Relaxed structures: Im-3m Na(110) on F-43m TiPtGe(110)

2 cells of Na(110) on 1 of TiPtGe(110), with [001] along [1-10]; the film is strained by +0.4% and +0.4% in the plane and −0.1% along its normal. The learned potential PET-MAD placed the film on the substrate, for up to three pairs of terminations. DFT then relaxed up to 6 Å on each side of the interface, with the rest of the substrate held and the rest of the film rigid, and the same atoms of each slab alone.

The strained slab of Im-3m Na(110) alone (Na8), relaxed in r2SCAN+rVV10:
8
Lattice="4.1981 0 0 0 5.937 0 0 0 22.4" pbc="T T F"
Na 2.141 1.543 6.707
Na 0.035 4.505 6.711
Na 0.008 1.504 9.675
Na 2.103 4.475 9.683
Na 2.081 1.498 12.625
Na 4.18 4.466 12.625
Na 4.18 1.502 15.578
Na 2.081 4.47 15.578
